Relaxed structures: P41212 MgAs4(101) on Pnma LaAsTe(100)

2 cells of MgAs4(101) on 4 of LaAsTe(100), with [010] along [001]; the film is strained by +0.0% and −4.1% in the plane and +1.9% along its normal. The learned potential PET-MAD placed the film on the substrate, for up to three pairs of terminations. DFT then relaxed up to 6 Å on each side of the interface, with the rest of the substrate held and the rest of the film rigid, and the same atoms of each slab alone.

The strained slab of P41212 MgAs4(101) alone (160 As and 40 Mg atoms), relaxed in r2SCAN+rVV10:
200
Lattice="0 10.3601 0 -16.7335 0 0 0 0 40.32" pbc="T T F"
As -11.865 0.858 7.183
As -11.866 6.037 7.183
As -10.597 4.025 7.792
As -10.597 9.206 7.793
Mg -14.268 0.42 7.997
Mg -14.269 5.599 7.997
As -7.633 0.545 8.164
As -16.252 2.023 8.207
As -7.634 5.725 8.165
As -16.253 7.204 8.206
As -1.054 0.194 8.841
Mg -5.634 4.124 8.807
As -1.054 5.376 8.844
Mg -5.633 9.305 8.806
As -11.774 2.344 9.152
As -11.775 7.524 9.152
As -2.797 1.743 9.585
As -2.799 6.923 9.585
As -9.316 4.898 9.684
As -9.315 10.078 9.684
As -6.785 2.044 9.848
As -13.698 3.781 9.771
As -6.785 7.225 9.848
As -13.699 8.961 9.77
As -15.663 2.545 10.497
As -3.956 5 10.474
As -15.664 7.725 10.496
As -3.955 10.18 10.474
As -0.264 4.503 11.023
As -0.264 9.684 11.023
As -8.593 3.033 11.078
As -8.593 8.213 11.077
Mg -10.694 1.382 11.46
Mg -10.694 6.562 11.46
As -5.823 0.702 11.691
As -12.979 5.033 11.727
As -5.823 5.882 11.691
As -12.979 10.213 11.726
Mg -2.511 3.236 11.86
Mg -2.511 8.416 11.86
Mg -15.411 0.73 12.691
Mg -15.411 5.91 12.691
As -4.946 2.586 12.904
As -4.946 7.766 12.904
As -12.121 3.231 13.117
As -12.121 8.411 13.117
Mg -7.215 3.934 13.267
Mg -7.215 9.114 13.267
As -9.394 0.317 13.534
As -1 1.822 13.529
As -9.394 5.497 13.534
As -1 7.002 13.529
As -2.543 0.067 14.158
As -2.543 5.248 14.158
As -13.872 2.202 14.442
As -13.872 7.382 14.442
As -15.321 4.062 14.91
As -11.165 4.631 14.911
As -15.321 9.242 14.91
As -11.165 9.811 14.911
As -4.388 1.47 14.983
As -8.544 2.053 14.99
As -4.388 6.651 14.983
As -8.544 7.233 14.99
As -5.862 4.797 15.45
As -5.862 9.977 15.45
As -0.435 2.653 15.725
As -0.435 7.833 15.725
As -10.329 2.893 16.368
As -1.966 4.413 16.352
As -10.329 8.073 16.368
As -1.966 9.593 16.352
Mg -12.504 1.338 16.625
Mg -12.504 6.518 16.625
As -7.595 0.652 16.784
As -7.595 5.832 16.784
As -14.734 5.073 17.039
As -14.734 10.253 17.039
Mg -4.316 3.37 17.168
Mg -4.316 8.55 17.168
Mg -0.391 0.774 17.922
Mg -0.391 5.954 17.922
As -6.697 2.496 18.062
As -6.697 7.676 18.062
As -13.863 3.231 18.325
As -13.863 8.411 18.325
Mg -8.956 3.934 18.475
Mg -8.956 9.114 18.475
As -11.135 0.317 18.741
As -2.741 1.822 18.737
As -11.135 5.497 18.741
As -2.741 7.002 18.737
As -4.284 0.067 19.366
As -4.284 5.248 19.366
As -15.613 2.202 19.65
As -15.613 7.382 19.65
As -0.329 4.062 20.118
As -12.906 4.631 20.119
As -0.329 9.242 20.118
As -12.906 9.811 20.119
As -6.13 1.47 20.191
As -10.285 2.053 20.198
As -6.13 6.651 20.191
As -10.285 7.233 20.198
As -7.604 4.797 20.658
As -7.604 9.977 20.658
As -2.176 2.653 20.933
As -2.176 7.833 20.933
As -12.07 2.893 21.576
As -3.707 4.413 21.56
As -12.07 8.073 21.576
As -3.707 9.593 21.56
Mg -14.246 1.338 21.833
Mg -14.246 6.518 21.833
As -9.336 0.652 21.992
As -9.336 5.832 21.992
As -16.475 5.073 22.247
As -16.475 10.253 22.247
Mg -6.057 3.37 22.376
Mg -6.057 8.55 22.376
Mg -2.133 0.774 23.131
Mg -2.133 5.954 23.131
As -8.438 2.496 23.27
As -8.438 7.676 23.27
As -15.604 3.231 23.533
As -15.604 8.411 23.533
Mg -10.698 3.934 23.683
Mg -10.698 9.114 23.683
As -12.877 0.317 23.949
As -4.482 1.822 23.945
As -12.877 5.497 23.949
As -4.482 7.002 23.945
As -6.026 0.067 24.574
As -6.026 5.248 24.574
As -0.621 2.202 24.858
As -0.621 7.382 24.858
As -2.071 4.062 25.326
As -14.648 4.631 25.327
As -2.071 9.242 25.326
As -14.648 9.811 25.327
As -7.871 1.47 25.399
As -12.027 2.053 25.405
As -7.871 6.651 25.399
As -12.027 7.233 25.405
As -9.345 4.797 25.866
As -9.345 9.977 25.866
As -3.918 2.653 26.141
As -3.918 7.833 26.141
As -13.812 2.893 26.784
As -5.448 4.413 26.768
As -13.812 8.073 26.784
As -5.448 9.593 26.768
Mg -15.987 1.338 27.041
Mg -15.987 6.518 27.041
As -11.078 0.652 27.2
As -11.078 5.832 27.2
As -1.483 5.073 27.455
As -1.483 10.253 27.455
Mg -7.773 3.316 27.592
Mg -7.773 8.496 27.592
Mg -3.939 0.653 28.396
Mg -3.939 5.833 28.396
As -10.196 2.439 28.578
As -10.196 7.619 28.578
As -0.605 3.216 28.652
As -0.605 8.397 28.652
Mg -12.513 3.954 28.847
Mg -12.513 9.134 28.847
As -14.61 0.416 29.206
As -6.179 1.863 29.217
As -14.61 5.596 29.206
As -6.179 7.043 29.217
As -7.563 5.117 29.764
As -7.563 10.297 29.764
As -2.516 2.359 29.853
As -2.516 7.539 29.853
As -9.481 1.174 30.543
As -16.408 4.601 30.453
As -9.481 6.354 30.543
As -16.408 9.781 30.453
As -13.865 2.263 30.608
As -13.865 7.443 30.608
As -3.675 4.287 30.659
As -3.675 9.467 30.659
As -11.411 4.929 31.138
As -11.411 10.109 31.138
As -5.405 2.755 31.4
As -5.405 7.936 31.4
Mg -0.799 1.52 31.491
Mg -0.799 6.7 31.491
As -6.934 4.561 32.046
As -6.934 9.741 32.046
As -15.547 3.111 32.14
As -15.547 8.291 32.14
Mg -8.973 3.027 32.297
Mg -8.973 8.207 32.297
As -12.588 1.407 32.518
As -12.588 6.588 32.518
As -11.34 3.43 33.146
As -11.34 8.61 33.146

The interface (208 As, 48 La, 40 Mg and 48 Te atoms), relaxed in r2SCAN+rVV10:
344
Lattice="0 10.3601 0 -16.7335 0 0 0 0 64.8" pbc="T T F"
La -15.694 6.822 6.707
La -11.511 6.822 6.707
La -7.327 6.822 6.707
La -3.144 6.822 6.707
Te -13.604 8.959 7.506
Te -9.421 8.959 7.506
Te -5.238 8.959 7.506
Te -1.054 8.959 7.506
As -13.605 4.862 7.805
As -9.422 4.862 7.805
As -5.239 4.862 7.805
As -1.055 4.862 7.805
Te -15.681 1.614 9.211
Te -11.498 1.614 9.211
Te -7.315 1.614 9.211
Te -3.131 1.614 9.211
As -15.693 5.607 9.232
As -11.509 5.607 9.232
As -7.326 5.607 9.232
As -3.143 5.607 9.232
La -15.699 8.918 10.204
La -11.516 8.918 10.204
La -7.332 8.918 10.204
La -3.149 8.918 10.204
La -13.592 3.507 10.617
La -9.408 3.507 10.617
La -5.225 3.507 10.617
La -1.042 3.507 10.617
Te -13.6 6.813 11.6
Te -9.417 6.813 11.6
Te -5.234 6.813 11.6
Te -1.05 6.813 11.6
As -13.612 0.432 11.705
As -9.428 0.432 11.705
As -5.245 0.432 11.705
As -1.062 0.432 11.705
Te -15.688 3.619 13.104
Te -11.504 3.619 13.104
Te -7.321 3.619 13.104
Te -3.138 3.619 13.104
As -15.688 9.961 13.073
As -11.504 9.961 13.073
As -7.321 9.961 13.073
As -3.138 9.961 13.073
La -15.688 6.795 14.139
La -11.504 6.795 14.139
La -7.321 6.795 14.139
La -3.138 6.795 14.139
La -13.596 1.615 14.56
La -9.413 1.615 14.56
La -5.229 1.615 14.56
La -1.046 1.615 14.56
As -13.596 4.78 15.626
As -9.413 4.78 15.626
As -5.229 4.78 15.626
As -1.046 4.78 15.626
Te -13.596 8.799 15.595
Te -9.413 8.799 15.595
Te -5.229 8.799 15.595
Te -1.046 8.799 15.595
As -15.688 5.58 17.022
As -11.504 5.58 17.022
As -7.321 5.58 17.022
As -3.138 5.58 17.022
Te -15.688 1.561 17.053
Te -11.504 1.561 17.053
Te -7.321 1.561 17.053
Te -3.138 1.561 17.053
La -15.688 8.745 18.088
La -11.504 8.745 18.088
La -7.321 8.745 18.088
La -3.138 8.745 18.088
La -13.596 3.565 18.509
La -9.413 3.565 18.509
La -5.229 3.565 18.509
La -1.046 3.565 18.509
Te -13.596 6.741 19.544
Te -9.413 6.741 19.544
Te -5.229 6.741 19.544
Te -1.046 6.741 19.544
As -13.596 0.4 19.575
As -9.413 0.4 19.575
As -5.229 0.4 19.575
As -1.046 0.4 19.575
Te -15.688 3.619 21.002
Te -11.504 3.619 21.002
Te -7.321 3.619 21.002
Te -3.138 3.619 21.002
As -15.688 9.961 20.971
As -11.504 9.961 20.971
As -7.321 9.961 20.971
As -3.138 9.961 20.971
La -15.688 6.795 22.037
La -11.504 6.795 22.037
La -7.321 6.795 22.037
La -3.138 6.795 22.037
La -13.596 1.615 22.458
La -9.413 1.615 22.458
La -5.229 1.615 22.458
La -1.046 1.615 22.458
As -13.596 4.78 23.524
As -9.413 4.78 23.524
As -5.229 4.78 23.524
As -1.046 4.78 23.524
Te -13.596 8.799 23.493
Te -9.413 8.799 23.493
Te -5.229 8.799 23.493
Te -1.046 8.799 23.493
As -7.32 5.466 24.764
Te -15.638 1.538 24.932
Te -11.514 1.639 24.934
As -15.67 5.559 24.915
Te -3.121 1.643 24.963
Te -7.347 1.763 25
As -11.758 5.67 25.102
As -2.883 5.705 25.12
La -7.432 8.28 25.962
La -15.65 8.722 25.99
La -11.541 8.772 25.998
La -3.117 8.87 26.022
La -5.152 3.805 26.337
La -0.894 3.544 26.431
La -9.53 3.793 26.422
La -13.62 3.534 26.516
As -5.956 0.399 26.717
Te -13.576 6.661 27.231
Te -1.073 6.678 27.178
As -9.652 0.504 27.377
Te -5.029 6.829 27.439
Te -9.637 6.771 27.547
As -13.533 0.427 27.682
As -0.694 0.403 27.693
As -7.611 9.957 28.493
Te -7.288 3.822 28.678
Te -2.965 3.492 28.815
As -2.584 9.834 28.881
As -11.464 9.932 28.909
As -15.46 9.807 29.007
Te -11.503 3.696 29.088
Te -15.574 3.579 29.229
La -5.131 1.194 29.37
La -9.227 1.797 30.039
La -0.879 1.528 30.453
La -13.383 1.593 30.483
As -5.829 8.391 30.609
Mg -3.864 4.659 31.103
As -6.008 3.046 31.282
Mg -3.45 9.411 31.28
As -4.721 6.897 32.199
Mg -7.759 9.222 32.157
Mg -7.93 4.306 32.422
As -10.351 5.323 32.404
As -10.159 0.129 32.487
As -4.596 1.441 32.506
As -1.899 3.681 32.644
As -1.489 8.65 32.763
As -11.792 8.707 32.99
As -11.812 3.467 33.088
As -13.633 10.239 33.591
As -6.241 5.761 33.696
As -6.287 0.343 33.779
As -0.858 0.294 34.02
As -0.876 5.439 34.025
As -3.465 8.061 34.055
As -7.76 2.197 34.155
As -3.543 2.842 34.185
As -7.838 7.452 34.166
As -15.102 2.967 34.273
As -13.565 4.691 34.301
As -14.863 8.337 34.433
As -9.756 6.012 34.712
As -9.638 0.78 34.779
As -11.212 7.888 35.23
As -11.158 2.596 35.288
As -2.685 6.232 35.428
As -2.627 1.032 35.484
As -0.014 3.979 35.828
Mg -4.898 4.748 35.78
As -16.619 9.275 35.811
Mg -4.876 9.901 35.817
Mg -13.431 1.389 36.048
As -7.182 3.302 36.206
Mg -13.475 6.813 36.235
As -7.213 8.486 36.245
Mg -9.597 4.152 36.986
Mg -9.617 9.286 37.032
As -15.855 5.843 37.112
As -15.81 0.763 37.163
As -6.281 1.432 37.419
As -6.281 6.612 37.419
Mg -1.375 2.135 37.569
Mg -1.375 7.315 37.569
As -11.893 0.023 37.83
As -3.553 3.698 37.835
As -11.893 5.203 37.83
As -3.553 8.878 37.835
As -13.436 3.449 38.46
As -13.436 8.629 38.46
As -8.031 0.403 38.744
As -8.031 5.583 38.744
As -9.481 2.264 39.212
As -5.324 2.832 39.213
As -9.481 7.444 39.212
As -5.324 8.012 39.213
As -2.704 0.254 39.291
As -15.282 4.852 39.285
As -2.704 5.434 39.291
As -15.282 10.032 39.285
As -0.022 2.998 39.752
As -0.022 8.178 39.752
As -11.328 0.855 40.027
As -11.328 6.035 40.027
As -4.488 1.094 40.67
As -12.859 2.614 40.654
As -4.488 6.274 40.67
As -12.859 7.794 40.654
Mg -6.664 4.719 40.927
Mg -6.664 9.899 40.927
As -1.755 4.033 41.086
As -1.755 9.213 41.086
As -8.894 3.274 41.341
As -8.894 8.454 41.341
Mg -15.209 1.571 41.47
Mg -15.209 6.751 41.47
Mg -11.285 4.155 42.224
Mg -11.285 9.335 42.224
As -0.857 0.697 42.364
As -0.857 5.877 42.364
As -8.023 1.432 42.627
As -8.023 6.612 42.627
Mg -3.116 2.135 42.777
Mg -3.116 7.315 42.777
As -13.634 0.023 43.038
As -5.295 3.698 43.043
As -13.634 5.203 43.038
As -5.295 8.878 43.043
As -15.178 3.449 43.668
As -15.178 8.629 43.668
As -9.773 0.403 43.952
As -9.773 5.583 43.952
As -11.222 2.264 44.42
As -7.066 2.832 44.421
As -11.222 7.444 44.42
As -7.066 8.012 44.421
As -4.445 0.254 44.499
As -0.289 4.852 44.493
As -4.445 5.434 44.499
As -0.289 10.032 44.493
As -1.763 2.998 44.96
As -1.763 8.178 44.96
As -13.069 0.855 45.235
As -13.069 6.035 45.235
As -6.23 1.094 45.878
As -14.6 2.614 45.862
As -6.23 6.274 45.878
As -14.6 7.794 45.862
Mg -8.405 4.719 46.135
Mg -8.405 9.899 46.135
As -3.496 4.033 46.294
As -3.496 9.213 46.294
As -10.635 3.274 46.549
As -10.635 8.454 46.549
Mg -0.217 1.571 46.678
Mg -0.217 6.751 46.678
Mg -13.026 4.155 47.432
Mg -13.026 9.335 47.432
As -2.598 0.697 47.572
As -2.598 5.877 47.572
As -9.764 1.432 47.835
As -9.764 6.612 47.835
Mg -4.857 2.135 47.985
Mg -4.857 7.315 47.985
As -15.376 0.023 48.246
As -15.376 5.203 48.246
As -7.036 3.698 48.251
As -7.036 8.878 48.251
As -0.185 3.449 48.876
As -0.185 8.629 48.876
As -11.514 0.403 49.16
As -11.514 5.583 49.16
As -12.964 2.264 49.628
As -8.807 2.832 49.629
As -12.964 7.444 49.628
As -8.807 8.012 49.629
As -6.186 0.254 49.707
As -2.031 4.852 49.701
As -6.186 5.434 49.707
As -2.031 10.032 49.701
As -3.505 2.998 50.168
As -3.505 8.178 50.168
As -14.811 0.855 50.443
As -14.811 6.035 50.443
As -7.971 1.094 51.086
As -16.342 2.614 51.07
As -7.971 6.274 51.086
As -16.342 7.794 51.07
Mg -10.147 4.719 51.343
Mg -10.147 9.899 51.343
As -5.238 4.033 51.502
As -5.238 9.213 51.502
As -12.377 3.274 51.757
As -12.377 8.454 51.757
Mg -1.92 1.534 51.895
Mg -1.92 6.714 51.895
Mg -14.796 4.125 52.643
Mg -14.796 9.305 52.643
As -4.364 0.736 52.69
As -4.364 5.916 52.69
As -11.538 1.425 53.069
As -11.538 6.604 53.069
Mg -6.674 2.156 53.166
Mg -6.674 7.336 53.166
As -8.833 3.702 53.495
As -0.377 5.159 53.502
As -8.833 8.882 53.495
As -0.377 10.339 53.502
As -1.901 3.372 54.068
As -1.901 8.553 54.068
As -13.34 0.492 54.366
As -13.34 5.672 54.366
As -3.754 4.796 54.727
As -3.754 9.976 54.727
As -14.732 2.316 54.766
As -14.732 7.495 54.766
As -7.982 0.312 54.873
As -10.647 2.884 54.871
As -7.982 5.492 54.873
As -10.647 8.064 54.871
As -5.278 3.045 55.236
As -5.278 8.225 55.236
As -16.509 0.916 55.682
As -16.509 6.096 55.682
As -9.824 1.047 56.272
As -1.36 2.661 56.312
As -9.824 6.227 56.272
As -1.36 7.841 56.312
Mg -3.748 1.464 56.659
As -6.772 4.269 56.681
Mg -3.748 6.644 56.659
As -6.772 9.449 56.681
Mg -7.708 1.992 57.515
Mg -7.708 7.172 57.515
As -5.686 0.556 58.215
As -5.686 5.736 58.215

The strained slab of P41212 MgAs4(101) alone (160 As and 40 Mg atoms), relaxed in r2SCAN+rVV10:
200
Lattice="0 10.3601 0 -16.7335 0 0 0 0 40.96" pbc="T T F"
As -5.831 3.046 6.633
As -5.832 8.227 6.634
Mg -3.84 4.528 7.365
Mg -3.84 9.708 7.366
As -4.75 1.629 8.224
Mg -7.761 4.027 8.174
As -4.752 6.808 8.225
Mg -7.762 9.208 8.175
As -10.21 0.005 8.568
As -1.726 3.583 8.639
As -10.208 5.187 8.565
As -1.726 8.769 8.646
As -11.746 3.373 9.195
As -11.749 8.549 9.193
As -6.26 0.414 9.668
As -6.261 5.593 9.668
As -0.912 0.278 10.031
As -3.561 2.87 10.041
As -0.922 5.452 10.029
As -3.563 8.049 10.041
As -7.772 2.184 10.159
As -7.773 7.364 10.158
As -15.082 3.012 10.402
As -13.47 4.635 10.415
As -15.079 8.189 10.4
As -13.47 9.817 10.414
As -9.617 0.726 10.787
As -9.618 5.906 10.787
As -2.708 1.084 11.44
As -11.138 2.523 11.408
As -2.711 6.265 11.441
As -11.138 7.704 11.408
Mg -4.879 4.72 11.761
Mg -4.878 9.901 11.76
As -0.045 4.029 11.862
As -0.04 9.209 11.862
As -7.168 3.283 12.213
As -7.167 8.463 12.213
Mg -13.448 1.563 12.307
Mg -13.449 6.743 12.307
Mg -9.582 4.095 13.03
Mg -9.582 9.274 13.03
As -15.864 0.692 13.156
As -15.864 5.87 13.155
As -6.284 1.416 13.443
As -6.284 6.596 13.443
Mg -1.377 2.119 13.593
Mg -1.377 7.299 13.593
As -11.896 0.007 13.854
As -3.556 3.682 13.859
As -11.896 5.187 13.854
As -3.556 8.862 13.859
As -13.439 3.433 14.484
As -13.439 8.613 14.484
As -8.034 0.387 14.768
As -8.034 5.567 14.768
As -9.484 2.248 15.236
As -5.327 2.816 15.237
As -9.484 7.428 15.236
As -5.327 7.996 15.237
As -2.706 0.238 15.315
As -15.284 4.836 15.309
As -2.706 5.418 15.315
As -15.284 10.016 15.309
As -0.025 2.983 15.776
As -0.025 8.163 15.776
As -11.331 0.839 16.051
As -11.331 6.019 16.051
As -4.491 1.078 16.694
As -12.862 2.598 16.678
As -4.491 6.258 16.694
As -12.862 7.778 16.678
Mg -6.667 4.704 16.951
Mg -6.667 9.883 16.951
As -1.758 4.017 17.11
As -1.758 9.197 17.11
As -8.896 3.258 17.364
As -8.896 8.438 17.364
Mg -15.212 1.555 17.494
Mg -15.212 6.735 17.494
Mg -11.287 4.139 18.248
Mg -11.287 9.319 18.248
As -0.86 0.681 18.388
As -0.86 5.862 18.388
As -8.025 1.416 18.651
As -8.025 6.596 18.651
Mg -3.119 2.119 18.8
Mg -3.119 7.299 18.8
As -13.637 0.007 19.062
As -5.298 3.682 19.067
As -13.637 5.187 19.062
As -5.298 8.862 19.067
As -15.18 3.433 19.692
As -15.18 8.613 19.692
As -9.776 0.387 19.976
As -9.776 5.567 19.976
As -11.225 2.248 20.444
As -7.069 2.816 20.445
As -11.225 7.428 20.444
As -7.069 7.996 20.445
As -4.448 0.238 20.523
As -0.292 4.836 20.517
As -4.448 5.418 20.523
As -0.292 10.016 20.517
As -1.766 2.983 20.984
As -1.766 8.163 20.984
As -13.072 0.839 21.259
As -13.072 6.019 21.259
As -6.233 1.078 21.902
As -14.603 2.598 21.886
As -6.233 6.258 21.902
As -14.603 7.778 21.886
Mg -8.408 4.704 22.159
Mg -8.408 9.883 22.159
As -3.499 4.017 22.318
As -3.499 9.197 22.318
As -10.638 3.258 22.573
As -10.638 8.438 22.573
Mg -0.22 1.555 22.702
Mg -0.22 6.735 22.702
Mg -13.029 4.139 23.456
Mg -13.029 9.319 23.456
As -2.601 0.681 23.596
As -2.601 5.862 23.596
As -9.767 1.416 23.859
As -9.767 6.596 23.859
Mg -4.86 2.119 24.009
Mg -4.86 7.299 24.009
As -15.379 0.007 24.27
As -7.039 3.682 24.275
As -15.379 5.187 24.27
As -7.039 8.862 24.275
As -0.188 3.433 24.9
As -0.188 8.613 24.9
As -11.517 0.387 25.184
As -11.517 5.567 25.184
As -6.189 0.238 25.731
As -12.967 2.248 25.652
As -8.81 2.816 25.653
As -2.034 4.836 25.725
As -6.189 5.418 25.731
As -12.967 7.428 25.652
As -8.81 7.996 25.653
As -2.034 10.016 25.725
As -3.508 2.983 26.192
As -3.508 8.163 26.192
As -14.814 0.839 26.467
As -14.814 6.019 26.467
As -7.974 1.078 27.11
As -16.345 2.598 27.094
As -7.974 6.258 27.11
As -16.345 7.778 27.094
Mg -10.15 4.704 27.367
Mg -10.15 9.883 27.367
As -5.241 4.017 27.526
As -5.241 9.197 27.526
As -12.379 3.258 27.781
As -12.379 8.438 27.781
Mg -1.923 1.518 27.919
Mg -1.923 6.699 27.919
As -4.367 0.72 28.714
Mg -14.799 4.109 28.667
As -4.367 5.9 28.714
Mg -14.799 9.289 28.667
As -11.54 1.409 29.093
As -11.54 6.589 29.093
Mg -6.677 2.14 29.19
Mg -6.677 7.32 29.19
As -8.835 3.686 29.519
As -0.38 5.143 29.526
As -8.835 8.866 29.519
As -0.38 10.323 29.526
As -1.904 3.357 30.091
As -1.904 8.537 30.091
As -13.342 0.476 30.39
As -13.342 5.656 30.39
As -14.735 2.3 30.789
As -3.757 4.78 30.751
As -14.735 7.48 30.789
As -3.757 9.96 30.751
As -7.985 0.296 30.897
As -10.65 2.868 30.895
As -7.985 5.476 30.897
As -10.65 8.048 30.895
As -5.281 3.029 31.26
As -5.281 8.209 31.26
As -16.512 0.9 31.706
As -16.512 6.08 31.706
As -9.827 1.031 32.296
As -1.363 2.645 32.336
As -9.827 6.211 32.296
As -1.363 7.825 32.336
Mg -3.751 1.448 32.683
As -6.775 4.253 32.705
Mg -3.751 6.628 32.683
As -6.775 9.433 32.705
Mg -7.711 1.976 33.539
Mg -7.711 7.156 33.539
As -5.688 0.54 34.239
As -5.688 5.72 34.239
